Relaxed structures from a DFT study of these cases:
- tricarbonyl(trimethylenemethane)ruthenium adsorbed on a full inhibitor layer of acetic acid (bound by AcOH + OH* → C2H3O2* + H2O; 5.6 per nm²) on Cu2O(100) with 5.6 bridging OH per nm² (a model of copper's native oxide)
- the reaction [C2H3O2]* + Ru(tmm)(CO)3 → [C2H3O2]Ru(tmm)(CO)2* + CO (Ru(tmm)(CO)3 = tricarbonyl(trimethylenemethane)ruthenium) at a full inhibitor layer of acetic acid (bound by AcOH + OH* → C2H3O2* + H2O; 5.6 per nm²) on Cu2O(100) with 5.6 bridging OH per nm² (a model of copper's native oxide)
- the reaction Ru(tmm)(CO)3 → Ru(tmm)(CO)2* + CO (Ru(tmm)(CO)3 = tricarbonyl(trimethylenemethane)ruthenium) at a full inhibitor layer of acetic acid (bound by AcOH + OH* → C2H3O2* + H2O; 5.6 per nm²) on Cu2O(100) with 5.6 bridging OH per nm² (a model of copper's native oxide)
- tricarbonyl(trimethylenemethane)ruthenium adsorbed on a full inhibitor layer of acetic acid (bound by AcOH + OH* → C2H3O2* + H2O; 5.6 per nm²), less one molecule per cell, on Cu2O(100) with 5.6 bridging OH per nm² (a model of copper's native oxide)
- the reaction O-H* + Ru(tmm)(CO)3 → O-Ru(CO)3(tmm·H)* (Ru(tmm)(CO)3 = tricarbonyl(trimethylenemethane)ruthenium) at a full inhibitor layer of acetic acid (bound by AcOH + OH* → C2H3O2* + H2O; 5.6 per nm²), less one molecule per cell, on Cu2O(100) with 5.6 bridging OH per nm² (a model of copper's native oxide)
- the reaction [C2H3O2]* + Ru(tmm)(CO)3 → [C2H3O2]Ru(tmm)(CO)2* + CO (Ru(tmm)(CO)3 = tricarbonyl(trimethylenemethane)ruthenium) at a full inhibitor layer of acetic acid (bound by AcOH + OH* → C2H3O2* + H2O; 5.6 per nm²), less one molecule per cell, on Cu2O(100) with 5.6 bridging OH per nm² (a model of copper's native oxide)
- the reaction Ru(tmm)(CO)3 → Ru(tmm)(CO)2* + CO (Ru(tmm)(CO)3 = tricarbonyl(trimethylenemethane)ruthenium) at a full inhibitor layer of acetic acid (bound by AcOH + OH* → C2H3O2* + H2O; 5.6 per nm²), less one molecule per cell, on Cu2O(100) with 5.6 bridging OH per nm² (a model of copper's native oxide)

They can include metastable forms and reference structures, such as a clean host or a free molecule. Learned potentials proposed many of the starting structures, and made any amorphous part.

A slab (C23Cu64H38O51Ru), relaxed in r2SCAN+rVV10 with the first 56 atoms held:
177
Lattice="11.9648 0 0 0 11.9648 0 0 0 30" pbc="T T F"
H 2.984 0.804 6.008
H 8.967 0.816 6.012
H 5.975 3.802 6.002
H 11.955 3.81 6.005
H 2.991 6.791 6.003
H 8.97 6.787 6
H 5.982 9.79 6.003
H 11.963 9.783 6.015
O 5.976 2.989 6.521
O 11.957 2.994 6.521
O 2.989 5.976 6.522
O 8.971 5.975 6.521
O 5.98 8.975 6.521
O 11.962 8.967 6.53
O 2.984 11.954 6.526
O 8.966 11.963 6.525
Cu 1.565 0.014 7.71
Cu 4.402 0.014 7.711
Cu 7.549 0.019 7.712
Cu 10.384 0.017 7.71
Cu 1.411 3.013 7.706
Cu 4.558 3.011 7.706
Cu 7.394 3.013 7.707
Cu 10.54 3.014 7.707
Cu 1.57 6.001 7.707
Cu 4.406 5.999 7.709
Cu 7.552 5.999 7.706
Cu 10.388 6.001 7.708
Cu 1.416 8.988 7.714
Cu 4.563 8.997 7.707
Cu 7.397 8.995 7.708
Cu 10.542 8.988 7.713
O 5.975 0.001 8.656
O 2.984 2.989 8.651
O 8.967 2.991 8.653
O 5.98 5.982 8.652
O 11.962 5.983 8.652
O 2.992 8.972 8.655
O 8.968 8.971 8.656
O 11.957 11.963 8.655
Cu 2.983 1.487 9.713
Cu 5.978 1.505 9.71
Cu 8.969 1.488 9.714
Cu 11.959 1.503 9.708
Cu 2.985 4.491 9.708
Cu 5.98 4.481 9.716
Cu 8.97 4.493 9.71
Cu 11.96 4.482 9.714
Cu 2.989 7.469 9.715
Cu 5.978 7.486 9.708
Cu 8.969 7.469 9.718
Cu 11.961 7.485 9.71
Cu 2.986 10.476 9.71
Cu 5.977 10.463 9.717
Cu 8.969 10.476 9.71
Cu 11.958 10.46 9.715
O 2.936 0.004 10.779
O 9.024 0.003 10.774
O 0.039 2.993 10.811
O 5.983 2.988 10.8
O 2.991 5.97 10.783
O 8.979 5.968 10.79
O 5.919 8.971 10.794
O 11.937 8.972 10.791
Cu 7.44 8.886 11.804
Cu 10.415 8.938 11.817
Cu 1.467 8.98 11.848
Cu 7.548 11.849 11.846
Cu 4.427 11.881 11.84
Cu 1.46 0.049 11.864
Cu 10.44 0.024 11.935
Cu 1.52 2.927 11.918
Cu 4.513 2.918 11.921
Cu 7.493 2.936 11.863
Cu 10.504 2.961 11.883
Cu 10.464 5.923 11.881
Cu 1.52 5.959 11.876
Cu 4.469 5.97 11.873
Cu 7.472 5.973 11.854
Cu 4.44 8.955 11.887
O 5.989 11.745 12.794
O 8.997 2.815 12.927
O 0.019 5.963 12.927
O 5.973 6.041 12.907
O 8.917 8.868 12.854
O 2.935 9.068 12.911
O 11.959 0.079 12.965
O 3.015 2.764 12.987
Cu 9.043 10.702 13.537
Cu 2.902 10.906 13.588
Cu 6.172 1.381 13.685
Cu 9.008 7.266 13.725
Cu 6.053 4.41 13.801
Cu 8.861 4.445 13.798
Cu 2.938 7.463 13.776
Cu 11.724 7.495 13.891
Cu 5.623 7.557 13.941
Cu 11.587 10.52 13.921
Cu 8.965 1.254 13.995
Cu 11.904 1.586 13.991
Cu 2.987 4.34 13.974
Cu 11.895 4.471 13.966
Cu 2.8 1.417 14.247
Cu 5.354 10.877 14.273
O 6.146 2.825 14.849
O 2.804 5.963 14.901
O 11.379 8.974 14.948
O 8.842 5.896 15
O 11.805 3.037 15.129
O 1.841 10.697 15.239
O 8.133 10.496 15.275
O 5.561 8.231 15.658
O 8.856 0.589 15.751
C 5.263 2.748 15.847
O 4.276 3.463 15.88
O 6.827 5.407 15.859
C 7.836 6.089 15.867
O 2.63 0.694 15.953
O 4.86 10.34 15.957
C 8.4 11.419 16.089
C 2.641 6.343 16.167
C 2.151 11.496 16.161
H 8.199 8.137 16.348
C 11.246 9.138 16.266
C 11.605 3.136 16.45
O 2.641 7.534 16.439
C 5.146 9.174 16.374
H 11.329 0.989 16.556
O 8.72 3.267 16.584
H 11.203 7.001 16.608
H 5.065 0.801 16.658
O 10.964 10.229 16.724
H 2.181 4.322 16.767
C 5.576 1.737 16.905
C 8.099 7.176 16.863
H 6.646 1.552 16.96
O 11.462 4.216 16.982
C 11.52 7.925 17.096
C 11.637 1.828 17.181
C 2.454 5.279 17.198
H 0.641 7.868 17.224
H 9.035 6.965 17.376
H 0.705 1.662 17.5
C 8.131 11.191 17.548
H 7.277 7.227 17.57
C 1.943 11.067 17.58
C 8.534 3.486 17.689
H 3.401 5.152 17.726
H 2.183 10.007 17.665
H 7.054 11.258 17.719
H 8.465 10.193 17.828
H 0.885 11.178 17.826
H 5.182 2.082 17.86
H 1.697 5.61 17.907
C 5.041 8.93 17.851
H 4.723 7.908 18.04
H 11.001 1.879 18.062
H 11.053 8.033 18.073
H 8.637 11.937 18.157
H 6.031 9.075 18.291
H 4.358 9.639 18.313
H 2.544 11.665 18.261
H 10.326 5.664 18.902
O 5.626 5.438 19.111
C 6.59 4.835 19.248
Ru 8.218 3.878 19.537
H 11.041 3.473 19.554
C 9.578 5.654 19.686
H 9.065 6.586 19.893
C 7.416 2.205 19.984
O 6.946 1.202 20.277
C 10.281 3.45 20.325
C 9.713 4.694 20.736
H 10.322 2.632 21.034
C 8.6 4.6 21.628
H 8.059 5.502 21.884
H 8.594 3.813 22.372

A slab (C23Cu64H38O51Ru), relaxed in r2SCAN+rVV10 with the first 56 atoms held:
177
Lattice="11.9648 0 0 0 11.9648 0 0 0 30" pbc="T T F"
H 2.984 0.804 6.008
H 8.967 0.816 6.012
H 5.975 3.802 6.002
H 11.955 3.81 6.005
H 2.991 6.791 6.003
H 8.97 6.787 6
H 5.982 9.79 6.003
H 11.963 9.783 6.015
O 5.976 2.989 6.521
O 11.957 2.994 6.521
O 2.989 5.976 6.522
O 8.971 5.975 6.521
O 5.98 8.975 6.521
O 11.962 8.967 6.53
O 2.984 11.954 6.526
O 8.966 11.963 6.525
Cu 1.565 0.014 7.71
Cu 4.402 0.014 7.711
Cu 7.549 0.019 7.712
Cu 10.384 0.017 7.71
Cu 1.411 3.013 7.706
Cu 4.558 3.011 7.706
Cu 7.394 3.013 7.707
Cu 10.54 3.014 7.707
Cu 1.57 6.001 7.707
Cu 4.406 5.999 7.709
Cu 7.552 5.999 7.706
Cu 10.388 6.001 7.708
Cu 1.416 8.988 7.714
Cu 4.563 8.997 7.707
Cu 7.397 8.995 7.708
Cu 10.542 8.988 7.713
O 5.975 0.001 8.656
O 2.984 2.989 8.651
O 8.967 2.991 8.653
O 5.98 5.982 8.652
O 11.962 5.983 8.652
O 2.992 8.972 8.655
O 8.968 8.971 8.656
O 11.957 11.963 8.655
Cu 2.983 1.487 9.713
Cu 5.978 1.505 9.71
Cu 8.969 1.488 9.714
Cu 11.959 1.503 9.708
Cu 2.985 4.491 9.708
Cu 5.98 4.481 9.716
Cu 8.97 4.493 9.71
Cu 11.96 4.482 9.714
Cu 2.989 7.469 9.715
Cu 5.978 7.486 9.708
Cu 8.969 7.469 9.718
Cu 11.961 7.485 9.71
Cu 2.986 10.476 9.71
Cu 5.977 10.463 9.717
Cu 8.969 10.476 9.71
Cu 11.958 10.46 9.715
O 9.044 0 10.78
O 0.037 2.995 10.795
O 5.913 2.993 10.788
O 2.989 5.975 10.786
O 8.964 5.967 10.791
O 5.957 8.973 10.801
O 11.959 8.974 10.796
O 2.984 11.959 10.793
Cu 7.442 2.863 11.793
Cu 10.485 2.918 11.829
Cu 7.456 6.088 11.844
Cu 7.503 8.927 11.79
Cu 10.447 8.954 11.843
Cu 4.518 11.866 11.798
Cu 10.497 0.031 11.905
Cu 1.515 2.909 11.89
Cu 4.415 2.901 11.86
Cu 1.499 6.008 11.854
Cu 10.465 5.972 11.858
Cu 4.466 6.102 11.869
Cu 1.479 9.016 11.871
Cu 4.475 8.997 11.89
Cu 7.572 11.839 11.868
Cu 1.566 0.029 11.965
O 8.951 2.661 12.814
O 6.027 11.679 12.836
O 0.008 6.055 12.916
O 5.966 6.263 12.911
O 8.954 8.919 12.888
O 2.968 9.099 12.935
O 0.031 0.162 12.971
O 2.974 2.719 12.975
Cu 5.938 4.555 13.614
Cu 9.127 10.763 13.561
Cu 3.396 0.929 13.747
Cu 6.002 1.348 13.705
Cu 8.904 4.295 13.658
Cu 2.911 4.354 13.782
Cu 8.926 7.352 13.805
Cu 2.915 7.484 13.814
Cu 11.77 4.504 13.866
Cu 11.774 7.57 13.931
Cu 11.671 10.592 13.919
Cu 11.647 1.606 14.028
Cu 8.826 1.287 14.08
Cu 2.515 10.476 14.092
Cu 5.655 7.553 14.198
Cu 5.185 10.885 14.266
O 5.969 2.959 14.63
O 8.829 5.785 14.787
O 2.781 5.902 14.803
O 11.543 9.076 14.988
O 11.513 3.11 15.076
O 8.165 10.466 15.241
O 2.925 1.169 15.629
O 1.827 11.184 15.664
O 8.525 0.633 15.801
C 5.672 3.255 15.903
O 5.479 8.226 15.897
C 8.466 5.487 16.039
O 4.721 10.344 15.96
C 2.563 6.021 16.119
C 8.214 11.396 16.084
C 2.232 0.293 16.209
H 2.083 3.919 16.237
O 5.382 4.401 16.189
C 11.229 3.454 16.344
C 11.26 9.279 16.289
O 8.33 4.327 16.374
H 5.354 1.213 16.469
H 8.532 7.601 16.51
C 5.003 9.229 16.494
O 2.519 7.125 16.628
O 11.302 4.616 16.684
H 11.098 7.159 16.666
O 10.942 10.383 16.677
H 11.124 1.358 16.881
C 5.78 2.131 16.878
C 2.405 4.741 16.878
C 8.231 6.649 16.948
H 6.845 1.966 17.061
H 9.704 2.339 17.233
C 10.797 2.335 17.235
H 7.161 6.695 17.162
C 11.42 8.076 17.161
H 3.383 4.484 17.289
H 0.523 7.954 17.368
C 7.857 11.105 17.511
C 1.871 0.492 17.651
H 1.694 4.891 17.688
H 7.891 10.036 17.704
H 6.843 11.47 17.699
H 5.285 2.4 17.808
H 1.817 1.552 17.894
H 8.764 6.475 17.881
H 0.942 11.943 17.888
C 4.723 9.096 17.959
H 10.882 8.222 18.094
H 3.777 8.558 18.058
H 5.228 6.088 18.19
H 8.538 11.629 18.179
H 2.67 0.046 18.25
H 11.14 2.525 18.251
H 5.493 8.501 18.444
H 4.636 10.073 18.43
H 7.112 4.564 18.701
C 4.793 5.823 19.145
H 3.776 6.163 19.306
C 6.621 4.33 19.639
C 5.229 4.62 19.782
O 8.075 8.172 19.798
H 7.037 3.502 20.201
C 7.348 7.386 20.21
Ru 6.124 6.112 20.927
C 4.686 4.396 21.085
H 3.667 4.703 21.285
H 5.059 3.567 21.674
C 5.025 7.409 21.801
O 4.331 8.174 22.291
C 7.201 5.625 22.434
O 7.836 5.295 23.326

A slab (C23Cu64H38O51Ru), relaxed in r2SCAN+rVV10 with the first 56 atoms held:
177
Lattice="11.9648 0 0 0 11.9648 0 0 0 30" pbc="T T F"
H 2.984 0.804 6.008
H 8.967 0.816 6.012
H 5.975 3.802 6.002
H 11.955 3.81 6.005
H 2.991 6.791 6.003
H 8.97 6.787 6
H 5.982 9.79 6.003
H 11.963 9.783 6.015
O 5.976 2.989 6.521
O 11.957 2.994 6.521
O 2.989 5.976 6.522
O 8.971 5.975 6.521
O 5.98 8.975 6.521
O 11.962 8.967 6.53
O 2.984 11.954 6.526
O 8.966 11.963 6.525
Cu 1.565 0.014 7.71
Cu 4.402 0.014 7.711
Cu 7.549 0.019 7.712
Cu 10.384 0.017 7.71
Cu 1.411 3.013 7.706
Cu 4.558 3.011 7.706
Cu 7.394 3.013 7.707
Cu 10.54 3.014 7.707
Cu 1.57 6.001 7.707
Cu 4.406 5.999 7.709
Cu 7.552 5.999 7.706
Cu 10.388 6.001 7.708
Cu 1.416 8.988 7.714
Cu 4.563 8.997 7.707
Cu 7.397 8.995 7.708
Cu 10.542 8.988 7.713
O 5.975 0.001 8.656
O 2.984 2.989 8.651
O 8.967 2.991 8.653
O 5.98 5.982 8.652
O 11.962 5.983 8.652
O 2.992 8.972 8.655
O 8.968 8.971 8.656
O 11.957 11.963 8.655
Cu 2.983 1.487 9.713
Cu 5.978 1.505 9.71
Cu 8.969 1.488 9.714
Cu 11.959 1.503 9.708
Cu 2.985 4.491 9.708
Cu 5.98 4.481 9.716
Cu 8.97 4.493 9.71
Cu 11.96 4.482 9.714
Cu 2.989 7.469 9.715
Cu 5.978 7.486 9.708
Cu 8.969 7.469 9.718
Cu 11.961 7.485 9.71
Cu 2.986 10.476 9.71
Cu 5.977 10.463 9.717
Cu 8.969 10.476 9.71
Cu 11.958 10.46 9.715
O 2.95 0 10.8
O 0.037 2.995 10.79
O 5.941 2.993 10.78
O 2.994 5.972 10.785
O 8.957 5.975 10.789
O 6.032 8.97 10.797
O 11.934 8.97 10.794
O 8.976 11.961 10.801
Cu 7.463 2.884 11.788
Cu 10.496 2.919 11.834
Cu 1.504 6.012 11.848
Cu 10.456 5.992 11.84
Cu 1.476 9.005 11.837
Cu 4.526 9.016 11.837
Cu 10.46 0.042 11.875
Cu 1.498 2.922 11.898
Cu 4.468 2.936 11.866
Cu 4.473 6.11 11.86
Cu 7.466 6.099 11.854
Cu 7.51 9.005 11.888
Cu 10.478 9.081 11.905
Cu 7.497 11.839 11.881
Cu 4.426 11.889 11.884
Cu 1.487 11.962 11.907
O 8.961 2.757 12.823
O 3.004 9.073 12.845
O 11.96 6.053 12.886
O 5.967 6.263 12.902
O 5.96 11.75 12.878
O 11.945 0.078 12.95
O 2.997 2.833 12.952
O 8.988 9.127 12.973
Cu 6.059 4.571 13.632
Cu 6.095 1.394 13.745
Cu 8.966 4.391 13.675
Cu 2.92 4.445 13.832
Cu 0.005 4.496 13.845
Cu 2.972 7.5 13.785
Cu 9.03 7.499 13.833
Cu 11.933 7.572 13.903
Cu 2.67 10.538 13.94
Cu 11.813 10.499 13.915
Cu 0.004 1.581 13.979
Cu 9.171 1.44 14.101
Cu 6.241 7.619 14.13
Cu 3.292 1.554 14.244
Cu 5.472 10.605 14.225
Cu 8.501 10.331 14.267
O 6.216 2.996 14.665
O 9.059 5.9 14.785
O 2.893 5.984 14.873
O 11.81 9.025 15.038
O 0.058 3.081 15.051
O 2.154 11.099 15.632
O 9.441 0.854 15.826
O 6.533 8.268 15.833
C 5.935 3.272 15.945
O 5.109 9.997 15.923
O 8.138 10.999 15.943
O 3.468 0.911 15.971
C 8.868 5.608 16.082
O 5.49 4.366 16.23
C 3.159 6.153 16.177
C 11.853 3.353 16.351
O 8.588 4.476 16.414
C 11.776 9.186 16.37
C 2.785 11.891 16.385
H 6.104 1.206 16.531
C 5.84 9.117 16.463
C 8.819 11.928 16.472
H 2.867 4.045 16.555
O 3.563 7.223 16.586
H 9.305 7.677 16.565
O 11.623 4.488 16.715
H 0.082 7.07 16.705
H 11.741 1.252 16.835
C 6.281 2.205 16.931
O 11.373 10.219 16.86
C 9.047 6.736 17.049
H 7.347 2.323 17.143
C 2.817 5.004 17.07
C 0.356 8.03 17.148
H 1.448 8.106 17.123
C 0.108 2.193 17.273
H 1.794 5.154 17.426
H 1.184 2.131 17.466
H 8.113 6.867 17.596
H 5.717 2.353 17.85
H 9.824 6.444 17.756
H 3.494 5 17.918
C 2.71 11.629 17.856
C 5.872 9.063 17.958
C 8.901 11.961 17.965
H 3.275 10.716 18.055
H 1.672 11.435 18.132
H 11.568 2.376 18.219
H 0.02 8.083 18.181
H 9.112 1.001 18.323
H 5.788 5.351 18.275
H 5.097 8.36 18.274
H 6.834 8.694 18.307
H 9.725 11.303 18.253
H 3.121 0.488 18.433
H 5.659 10.042 18.385
H 7.983 11.579 18.407
H 7.459 4.838 18.808
C 6.485 5.22 19.093
O 3.176 2.862 19.573
H 4.274 6.475 19.882
C 4.094 3.349 20.058
C 6.357 6.01 20.274
O 7.445 1.723 20.648
C 5.01 6.308 20.66
C 6.742 2.621 20.756
Ru 5.616 4.159 20.878
H 8.224 5.297 21.115
C 7.226 5.648 21.349
H 4.835 6.813 21.601
H 7.103 6.132 22.31
C 5.027 3.907 22.681
O 4.695 3.798 23.77

A slab (C16Cu64H32O48), relaxed in r2SCAN+rVV10 with the first 56 atoms held:
160
Lattice="11.9648 0 0 0 11.9648 0 0 0 25" pbc="T T F"
H 2.984 0.804 6.008
H 8.967 0.816 6.012
H 5.975 3.802 6.002
H 11.955 3.81 6.005
H 2.991 6.791 6.003
H 8.97 6.787 6
H 5.982 9.79 6.003
H 11.963 9.783 6.015
O 5.976 2.989 6.521
O 11.957 2.994 6.521
O 2.989 5.976 6.522
O 8.971 5.975 6.521
O 5.98 8.975 6.521
O 11.962 8.967 6.53
O 2.984 11.954 6.526
O 8.966 11.963 6.525
Cu 1.565 0.014 7.71
Cu 4.402 0.014 7.711
Cu 7.549 0.019 7.712
Cu 10.384 0.017 7.71
Cu 1.411 3.013 7.706
Cu 4.558 3.011 7.706
Cu 7.394 3.013 7.707
Cu 10.54 3.014 7.707
Cu 1.57 6.001 7.707
Cu 4.406 5.999 7.708
Cu 7.552 5.999 7.706
Cu 10.388 6.001 7.708
Cu 1.416 8.988 7.714
Cu 4.563 8.997 7.707
Cu 7.397 8.995 7.708
Cu 10.542 8.988 7.713
O 5.975 0.001 8.656
O 2.984 2.989 8.651
O 8.967 2.991 8.653
O 5.98 5.982 8.652
O 11.962 5.983 8.652
O 2.992 8.972 8.655
O 8.968 8.971 8.656
O 11.957 11.963 8.655
Cu 2.983 1.487 9.713
Cu 5.978 1.505 9.71
Cu 8.969 1.488 9.714
Cu 11.959 1.503 9.708
Cu 2.985 4.491 9.708
Cu 5.98 4.481 9.716
Cu 8.97 4.493 9.71
Cu 11.96 4.482 9.714
Cu 2.989 7.469 9.715
Cu 5.978 7.486 9.708
Cu 8.969 7.469 9.718
Cu 11.961 7.485 9.71
Cu 2.986 10.476 9.71
Cu 5.977 10.463 9.717
Cu 8.969 10.476 9.71
Cu 11.958 10.46 9.715
O 9.033 0 10.783
O 0.047 2.995 10.795
O 5.899 2.992 10.79
O 2.97 5.975 10.782
O 8.988 5.968 10.788
O 5.984 8.971 10.799
O 11.922 8.974 10.796
O 2.99 11.961 10.794
Cu 7.431 2.876 11.794
Cu 10.486 2.923 11.82
Cu 4.462 6.087 11.843
Cu 7.476 6.052 11.832
Cu 7.506 8.919 11.824
Cu 1.457 9.035 11.846
Cu 4.518 11.87 11.811
Cu 10.49 0.035 11.902
Cu 1.518 2.919 11.902
Cu 4.406 2.903 11.873
Cu 1.489 6.019 11.861
Cu 10.471 5.978 11.877
Cu 10.423 8.948 11.865
Cu 4.492 9.004 11.872
Cu 7.567 11.842 11.88
Cu 1.569 0.037 11.963
O 8.949 2.685 12.802
O 0.01 6.072 12.939
O 5.971 6.208 12.871
O 8.946 8.912 12.935
O 2.964 9.146 12.877
O 6.024 11.675 12.852
O 0.029 0.164 12.962
O 2.969 2.738 13
Cu 5.925 4.523 13.621
Cu 9.128 10.773 13.57
Cu 6 1.344 13.723
Cu 8.91 4.321 13.657
Cu 2.939 7.52 13.738
Cu 3.394 0.945 13.757
Cu 2.945 4.37 13.813
Cu 11.735 4.519 13.873
Cu 8.873 7.355 13.866
Cu 11.76 7.592 13.938
Cu 11.678 10.609 13.934
Cu 11.639 1.608 14.015
Cu 8.82 1.309 14.069
Cu 5.694 7.562 14.101
Cu 2.536 10.49 14.079
Cu 5.195 10.884 14.292
O 5.958 2.948 14.66
O 8.786 5.78 14.837
O 2.846 5.955 14.775
O 11.528 9.094 14.997
O 11.472 3.11 15.06
O 8.229 10.484 15.284
O 2.956 1.167 15.653
O 1.868 11.176 15.665
O 8.528 0.672 15.798
O 5.535 8.21 15.809
C 5.662 3.243 15.934
O 4.753 10.312 15.987
C 8.432 5.39 16.067
C 2.592 6.204 16.061
C 8.26 11.432 16.107
C 2.276 0.276 16.225
O 5.351 4.382 16.22
O 8.386 4.205 16.331
C 11.265 9.27 16.303
C 11.285 3.43 16.351
O 2.45 7.358 16.428
H 5.449 1.183 16.51
H 2.472 4.079 16.456
C 5.052 9.174 16.46
H 10.908 7.162 16.599
O 11.405 4.583 16.709
H 8.28 7.471 16.651
O 11.03 10.378 16.737
H 11.249 1.335 16.894
C 5.81 2.129 16.915
C 2.512 5.031 16.986
C 8.073 6.473 17.035
H 6.881 2.035 17.113
C 11.327 8.022 17.124
H 9.788 2.26 17.209
C 10.879 2.3 17.239
H 7.002 6.385 17.229
H 0.418 7.794 17.301
H 3.411 5.039 17.606
H 1.633 5.148 17.617
C 8.007 11.139 17.556
C 1.936 0.439 17.677
H 7.481 10.193 17.665
H 5.284 2.377 17.834
C 4.783 8.961 17.919
H 1.002 11.894 17.906
H 1.895 1.491 17.95
H 8.608 6.299 17.968
H 3.739 8.649 18.006
H 8.986 11.051 18.033
H 7.459 11.947 18.035
H 10.822 8.176 18.074
H 11.196 2.504 18.26
H 5.412 8.167 18.317
H 2.734 11.928 18.252
H 4.923 9.887 18.475

A slab (C16Cu64H32O48), relaxed in r2SCAN+rVV10 with the first 56 atoms held:
160
Lattice="11.9648 0 0 0 11.9648 0 0 0 25" pbc="T T F"
H 2.984 0.804 6.008
H 8.967 0.816 6.012
H 5.975 3.802 6.002
H 11.955 3.81 6.005
H 2.991 6.791 6.003
H 8.97 6.787 6
H 5.982 9.79 6.003
H 11.963 9.783 6.015
O 5.976 2.989 6.521
O 11.957 2.994 6.521
O 2.989 5.976 6.522
O 8.971 5.975 6.521
O 5.98 8.975 6.521
O 11.962 8.967 6.53
O 2.984 11.954 6.526
O 8.966 11.963 6.525
Cu 1.565 0.014 7.71
Cu 4.402 0.014 7.711
Cu 7.549 0.019 7.712
Cu 10.384 0.017 7.71
Cu 1.411 3.013 7.706
Cu 4.558 3.011 7.706
Cu 7.394 3.013 7.707
Cu 10.54 3.014 7.707
Cu 1.57 6.001 7.707
Cu 4.406 5.999 7.708
Cu 7.552 5.999 7.706
Cu 10.388 6.001 7.708
Cu 1.416 8.988 7.714
Cu 4.563 8.997 7.707
Cu 7.397 8.995 7.708
Cu 10.542 8.988 7.713
O 5.975 0.001 8.656
O 2.984 2.989 8.651
O 8.967 2.991 8.653
O 5.98 5.982 8.652
O 11.962 5.983 8.652
O 2.992 8.972 8.655
O 8.968 8.971 8.656
O 11.957 11.963 8.655
Cu 2.983 1.487 9.713
Cu 5.978 1.505 9.71
Cu 8.969 1.488 9.714
Cu 11.959 1.503 9.708
Cu 2.985 4.491 9.708
Cu 5.98 4.481 9.716
Cu 8.97 4.493 9.71
Cu 11.96 4.482 9.714
Cu 2.989 7.469 9.715
Cu 5.978 7.486 9.708
Cu 8.969 7.469 9.718
Cu 11.961 7.485 9.71
Cu 2.986 10.476 9.71
Cu 5.977 10.463 9.717
Cu 8.969 10.476 9.71
Cu 11.958 10.46 9.715
O 3.007 0 10.793
O 0.041 2.994 10.79
O 5.955 2.992 10.788
O 2.954 5.969 10.777
O 9.015 5.967 10.783
O 5.945 8.975 10.805
O 11.93 8.974 10.802
O 8.947 11.962 10.787
Cu 7.462 2.869 11.824
Cu 10.499 2.895 11.83
Cu 7.499 6.031 11.813
Cu 4.452 6.06 11.823
Cu 7.461 8.918 11.841
Cu 1.516 0.012 11.862
Cu 1.506 2.905 11.893
Cu 4.478 2.912 11.871
Cu 1.495 6.005 11.878
Cu 10.49 5.958 11.876
Cu 10.414 8.945 11.856
Cu 1.465 8.978 11.866
Cu 4.447 8.979 11.879
Cu 4.447 11.885 11.937
Cu 7.497 11.856 11.913
Cu 10.419 11.961 11.888
O 8.979 2.644 12.826
O 5.977 6.191 12.817
O -0.001 0.087 12.89
O 3.001 2.733 12.946
O 0.016 6.049 12.95
O 8.926 8.892 12.921
O 2.948 9.023 12.926
O 5.984 11.83 12.954
Cu 9.065 10.744 13.579
Cu 8.997 4.285 13.666
Cu 5.964 4.557 13.657
Cu 2.904 10.829 13.66
Cu 2.972 4.34 13.832
Cu 2.997 7.432 13.816
Cu 6.011 1.462 13.863
Cu 11.908 4.473 13.865
Cu 8.907 7.336 13.869
Cu 11.756 7.578 13.926
Cu 11.619 10.571 13.908
Cu 11.843 1.544 13.974
Cu 8.933 1.296 14.112
Cu 5.955 7.506 14.112
Cu 3.088 1.389 14.224
Cu 5.405 10.786 14.341
O 6.004 3.062 14.788
O 8.928 5.752 14.835
O 2.956 5.878 14.862
O 11.806 3.037 15.039
O 11.472 9.068 14.984
O 8.217 10.533 15.336
O 2.007 10.834 15.39
O 6.006 8.141 15.824
O 8.764 0.671 15.854
O 3.024 0.768 15.979
O 4.97 10.128 15.996
C 5.899 3.412 16.08
C 8.726 5.338 16.093
C 2.925 6.078 16.185
C 8.384 11.462 16.165
C 11.649 3.331 16.341
O 8.729 4.148 16.339
C 11.389 9.236 16.312
C 2.422 11.646 16.259
O 5.736 4.58 16.368
H 2.859 3.934 16.495
C 5.443 9.057 16.481
O 2.949 7.213 16.62
O 11.708 4.485 16.709
H 11.316 7.104 16.661
H 8.726 7.398 16.749
H 5.371 1.46 16.768
O 11.111 10.322 16.777
H 11.891 1.26 16.877
H 7.059 1.943 17.024
C 6.023 2.289 17.053
C 2.828 4.867 17.059
C 8.463 6.404 17.107
H 0.832 7.912 17.141
C 11.707 8.016 17.115
H 10.304 1.955 17.167
C 11.377 2.158 17.222
H 7.389 6.382 17.307
H 1.886 4.924 17.604
C 8.069 11.201 17.606
C 2.192 11.313 17.7
H 6.985 11.286 17.734
H 3.655 4.89 17.766
H 8.365 10.187 17.869
H 2.622 10.329 17.894
H 1.117 11.231 17.875
H 8.997 6.161 18.025
C 5.321 8.852 17.961
H 5.781 2.636 18.054
H 4.524 8.123 18.123
H 11.335 8.128 18.131
H 11.645 2.395 18.249
H 8.56 11.922 18.254
H 2.632 0.095 18.356
H 6.247 8.433 18.354
H 5.074 9.78 18.47
